Relaxed structures from a DFT study of O at the coincidence interface of Ir(111) with TiN(001)

They can include metastable forms and reference structures, such as a clean host or a free molecule. Learned potentials proposed many of the starting structures, and made any amorphous part.

A slab (Ir95N44OTi44), relaxed in r2SCAN with the first 38 atoms held:
184
Lattice="-2.7187 9.4178 0 -10.8748 0 0 0 0 32.82" pbc="T T F"
N -5.937 3.401 12.62
N -4.242 0.839 12.66
N -7.629 5.966 12.664
N -11.836 6.86 12.755
N -9.361 8.602 12.848
N -13.565 9.404 12.761
Ti -6.284 1.342 12.916
N -8.371 1.734 12.872
Ti -3.92 2.897 12.92
Ti -7.946 3.894 12.921
N -10.057 4.355 12.94
N -3.48 5.051 12.913
Ti -5.589 5.459 12.915
N -5.197 7.61 12.901
Ti -2.211 0.412 13.002
Ti -10.405 1.964 12.961
N -1.811 2.458 12.957
Ti -12.258 4.905 12.988
Ti -9.641 6.406 12.987
Ti -3.129 7.415 12.988
Ti -7.311 8.134 12.992
Ti -11.398 8.884 12.959
Ir -7.953 2.192 15.015
Ir -2.466 2.212 15.036
Ir -3.888 4.589 14.987
Ir -5.247 6.966 15.037
Ir -9.377 4.56 15.053
Ir -9.305 9.245 15.056
Ir -5.199 2.216 15.267
Ir -6.604 4.586 15.267
Ir -10.712 6.916 15.329
Ir -7.972 6.931 15.275
Ir -6.56 9.273 15.293
Ir -3.856 9.263 15.343
Ir -10.679 2.202 15.418
Ir -12.03 4.558 15.425
Ir -2.5 6.92 15.391
Ir -12.048 9.262 15.391
O -3.421 5.121 4.429
Ti -3.44 5.119 6.059
N -2.086 0.415 6.536
N -6.292 1.268 6.51
N -8.029 3.84 6.518
N -5.566 5.553 6.542
N -9.764 6.399 6.53
N -7.281 8.112 6.511
N -11.491 8.981 6.536
N -10.5 2.137 6.554
N -3.811 2.954 6.551
Ti -5.925 3.405 6.639
N -12.205 4.685 6.584
Ti -7.675 5.983 6.648
N -3.077 7.283 6.562
Ti -10.871 0.009 6.687
Ti -4.175 0.821 6.652
Ti -8.41 1.697 6.687
Ti -1.721 2.572 6.708
Ti -10.119 4.251 6.703
Ti -11.857 6.826 6.681
Ti -5.166 7.671 6.679
Ti -9.385 8.56 6.671
N -4.189 0.842 8.606
Ti -6.29 1.259 8.64
Ti -3.807 3.055 8.642
N -5.918 3.409 8.589
Ti -8.016 3.849 8.648
Ti -5.477 5.535 8.631
N -7.646 5.97 8.606
N -11.859 6.836 8.644
Ti -7.286 8.093 8.638
N -9.385 8.541 8.644
N -2.713 9.399 8.645
Ti -2.094 0.406 8.666
N -8.397 1.701 8.658
Ti -10.5 2.142 8.705
N -1.722 2.555 8.698
N -10.135 4.273 8.685
Ti -1.405 4.707 8.693
N -3.445 5.12 8.721
Ti -9.767 6.41 8.662
Ti -3.087 7.199 8.665
N -5.178 7.687 8.655
Ti -11.49 8.977 8.673
Ti -4.187 0.8 10.704
Ti -8.388 1.712 10.73
Ti -5.914 3.416 10.67
Ti -7.669 6.001 10.709
Ti -11.846 6.84 10.739
Ti -5.187 7.653 10.739
Ti -9.368 8.567 10.717
Ti -2.73 9.411 10.743
N -2.1 0.398 10.812
N -6.305 1.267 10.756
N -10.502 2.133 10.845
Ti -1.738 2.554 10.827
N -3.816 2.984 10.775
N -8.037 3.839 10.771
Ti -10.119 4.269 10.806
N -5.536 5.544 10.765
N -9.746 6.415 10.799
N -3.092 7.251 10.818
N -7.28 8.115 10.782
N -11.471 8.981 10.798
N -12.228 4.692 10.854
Ti -3.443 5.121 10.854
Ir -6.644 1.39 17.386
Ir -8.012 3.749 17.401
Ir -5.254 3.779 17.438
Ir -6.612 6.119 17.45
Ir -3.898 1.44 17.47
Ir -1.192 1.413 17.545
Ir -2.56 3.757 17.491
Ir -9.365 6.103 17.481
Ir -3.924 6.129 17.461
Ir -10.703 8.484 17.531
Ir -7.99 8.465 17.473
Ir -5.258 8.494 17.497
Ir -9.338 1.423 17.554
Ir -10.691 3.767 17.576
Ir -12.052 6.107 17.586
Ir -2.539 8.459 17.577
Ir -10.697 0.627 19.726
Ir -7.97 0.629 19.711
Ir -5.271 0.629 19.669
Ir -2.553 0.628 19.721
Ir -9.322 2.983 19.734
Ir -6.622 2.979 19.652
Ir -3.921 2.983 19.692
Ir -1.197 2.991 19.729
Ir -10.685 5.339 19.747
Ir -7.975 5.331 19.665
Ir -5.272 5.332 19.679
Ir -2.567 5.333 19.711
Ir -12.05 7.689 19.746
Ir -9.332 7.69 19.698
Ir -6.624 7.692 19.674
Ir -3.922 7.686 19.713
Ir -10.697 2.2 21.942
Ir -7.976 2.198 21.929
Ir -5.271 2.206 21.925
Ir -2.549 2.201 21.933
Ir -12.061 4.555 21.942
Ir -9.336 4.556 21.937
Ir -6.622 4.551 21.926
Ir -3.91 4.554 21.919
Ir -10.699 6.911 21.949
Ir -7.984 6.903 21.929
Ir -5.267 6.907 21.919
Ir -2.54 6.904 21.937
Ir -12.057 9.261 21.943
Ir -9.331 9.262 21.92
Ir -6.628 9.259 21.93
Ir -3.906 9.258 21.926
Ir -6.62 1.41 24.121
Ir -3.914 1.407 24.128
Ir -1.193 1.409 24.12
Ir -10.703 3.763 24.129
Ir -7.979 3.766 24.139
Ir -5.264 3.772 24.133
Ir -2.548 3.768 24.125
Ir -6.626 6.118 24.128
Ir -3.887 6.13 24.146
Ir -7.99 8.482 24.125
Ir -5.265 8.476 24.122
Ir -9.338 1.377 24.15
Ir -9.362 6.134 24.153
Ir -12.061 6.157 24.196
Ir -10.725 8.461 24.195
Ir -2.521 8.453 24.178
Ir -5.277 0.632 26.304
Ir -2.543 0.622 26.297
Ir -10.73 0.651 26.277
Ir -7.964 0.667 26.286
Ir -9.35 2.983 26.314
Ir -6.628 2.963 26.309
Ir -3.907 2.994 26.306
Ir -1.182 2.977 26.301
Ir -10.679 5.305 26.283
Ir -7.987 5.337 26.315
Ir -5.261 5.317 26.309
Ir -2.567 5.295 26.285
Ir -9.293 7.681 26.29
Ir -6.625 7.686 26.305
Ir -3.953 7.695 26.281

A slab (Ir96N44OTi44), relaxed in r2SCAN with the first 38 atoms held:
185
Lattice="-2.7187 9.4178 0 -10.8748 0 0 0 0 32.82" pbc="T T F"
N -5.937 3.401 12.62
N -4.242 0.839 12.66
N -7.629 5.966 12.664
N -11.836 6.86 12.755
N -9.361 8.602 12.848
N -13.565 9.404 12.761
Ti -6.284 1.342 12.916
N -8.371 1.734 12.872
Ti -3.92 2.897 12.92
Ti -7.946 3.894 12.921
N -10.057 4.355 12.94
N -3.48 5.051 12.913
Ti -5.589 5.459 12.915
N -5.197 7.61 12.901
Ti -2.211 0.412 13.002
Ti -10.405 1.964 12.961
N -1.811 2.458 12.957
Ti -12.258 4.905 12.988
Ti -9.641 6.406 12.987
Ti -3.129 7.415 12.988
Ti -7.311 8.134 12.992
Ti -11.398 8.884 12.959
Ir -7.953 2.192 15.015
Ir -2.466 2.212 15.036
Ir -3.888 4.589 14.987
Ir -5.247 6.966 15.037
Ir -9.377 4.56 15.053
Ir -9.305 9.245 15.056
Ir -5.199 2.216 15.267
Ir -6.604 4.586 15.267
Ir -10.712 6.916 15.329
Ir -7.972 6.931 15.275
Ir -6.56 9.273 15.293
Ir -3.856 9.263 15.343
Ir -10.679 2.202 15.418
Ir -12.03 4.558 15.425
Ir -2.5 6.92 15.391
Ir -12.048 9.262 15.391
N -2.087 0.415 6.53
N -6.296 1.271 6.502
N -10.503 2.131 6.549
N -3.811 2.981 6.518
N -8.036 3.839 6.513
N -5.548 5.546 6.509
N -9.761 6.403 6.523
N -3.08 7.259 6.537
N -7.281 8.116 6.506
N -11.49 8.977 6.527
Ti -5.921 3.411 6.643
N -12.224 4.69 6.553
Ti -4.182 0.846 6.652
Ti -8.407 1.704 6.687
Ti -1.714 2.558 6.712
Ti -10.138 4.264 6.707
Ti -3.44 5.115 6.699
Ti -7.663 5.971 6.651
Ti -11.859 6.831 6.688
Ti -5.176 7.681 6.683
Ti -9.388 8.55 6.672
Ti -13.588 9.408 6.689
N -4.193 0.84 8.61
Ti -6.3 1.263 8.639
N -5.923 3.409 8.592
Ti -8.03 3.842 8.65
Ti -5.545 5.555 8.647
N -7.653 5.977 8.611
N -11.857 6.835 8.649
Ti -7.28 8.116 8.64
N -9.383 8.544 8.644
Ti -2.094 0.406 8.67
N -8.401 1.698 8.658
Ti -10.503 2.128 8.705
N -1.72 2.551 8.704
Ti -3.815 2.979 8.655
N -10.131 4.268 8.693
Ti -12.227 4.691 8.708
N -3.447 5.122 8.682
Ti -9.753 6.413 8.663
Ti -3.084 7.263 8.683
N -5.182 7.692 8.663
Ti -11.484 8.975 8.674
N -13.586 9.402 8.651
Ti -4.19 0.825 10.709
Ti -8.388 1.711 10.732
Ti -5.922 3.411 10.676
Ti -7.658 5.993 10.711
Ti -11.842 6.85 10.745
Ti -9.366 8.563 10.72
Ti -2.725 9.399 10.749
N -2.1 0.4 10.815
N -6.306 1.268 10.756
N -10.501 2.133 10.847
Ti -1.73 2.543 10.841
N -3.815 2.977 10.778
N -8.037 3.838 10.771
Ti -10.124 4.278 10.811
Ti -3.45 5.106 10.776
N -5.542 5.548 10.769
N -9.746 6.417 10.8
N -3.092 7.262 10.82
Ti -5.193 7.666 10.751
N -7.281 8.116 10.782
N -11.47 8.981 10.799
N -12.222 4.69 10.859
Ir -6.646 1.391 17.386
Ir -8.015 3.75 17.405
Ir -5.254 3.779 17.438
Ir -3.898 1.443 17.459
Ir -1.194 1.411 17.54
Ir -2.563 3.76 17.49
Ir -9.366 6.103 17.481
Ir -6.615 6.121 17.45
Ir -3.927 6.129 17.462
Ir -10.704 8.485 17.534
Ir -7.993 8.465 17.471
Ir -5.261 8.493 17.495
Ir -9.339 1.423 17.553
Ir -10.693 3.768 17.576
Ir -12.055 6.106 17.591
Ir -2.542 8.459 17.578
Ir -10.701 0.629 19.727
Ir -7.971 0.632 19.714
Ir -5.269 0.633 19.657
Ir -2.563 0.63 19.708
Ir -9.322 2.983 19.737
Ir -6.625 2.979 19.652
Ir -3.926 2.983 19.693
Ir -1.2 2.98 19.719
Ir -7.978 5.332 19.666
Ir -5.275 5.334 19.679
Ir -2.57 5.331 19.716
Ir -12.051 7.69 19.741
Ir -9.333 7.695 19.702
Ir -6.628 7.694 19.675
Ir -3.927 7.686 19.715
Ir -10.687 5.336 19.752
Ir -10.708 2.203 21.938
Ir -7.982 2.205 21.934
Ir -5.267 2.204 21.922
Ir -2.553 2.197 21.924
Ir -6.625 4.548 21.928
Ir -12.067 4.556 21.948
Ir -9.336 4.555 21.942
Ir -3.915 4.554 21.925
Ir -10.7 6.908 21.948
Ir -7.982 6.898 21.93
Ir -5.277 6.904 21.92
Ir -2.547 6.903 21.936
Ir -12.061 9.267 21.939
Ir -9.337 9.255 21.929
Ir -6.633 9.263 21.921
Ir -3.909 9.261 21.93
Ir -6.623 1.409 24.097
Ir -3.926 1.407 24.142
Ir -1.196 1.412 24.136
Ir -10.704 3.764 24.131
Ir -2.56 3.766 24.129
Ir -12.068 6.128 24.145
Ir -9.341 6.118 24.14
Ir -6.628 6.115 24.131
Ir -3.917 6.122 24.134
Ir -7.99 8.482 24.146
Ir -5.276 8.474 24.124
Ir -2.552 8.479 24.128
Ir -9.333 1.409 24.152
Ir -7.975 3.754 24.159
Ir -5.276 3.754 24.152
Ir -10.698 8.489 24.155
Ir -10.711 0.63 26.305
Ir -2.552 0.618 26.303
Ir -9.388 3.003 26.307
Ir -3.875 2.996 26.302
Ir -1.196 2.982 26.304
Ir -10.716 5.337 26.308
Ir -7.984 5.329 26.315
Ir -5.269 5.335 26.308
Ir -2.551 5.346 26.305
Ir -9.343 7.641 26.306
Ir -12.074 7.698 26.308
Ir -6.627 7.695 26.308
Ir -3.916 7.682 26.301
Ir -8.026 0.611 26.386
Ir -5.233 0.599 26.386
Ir -6.626 3.021 26.39
O -6.627 1.409 27.623
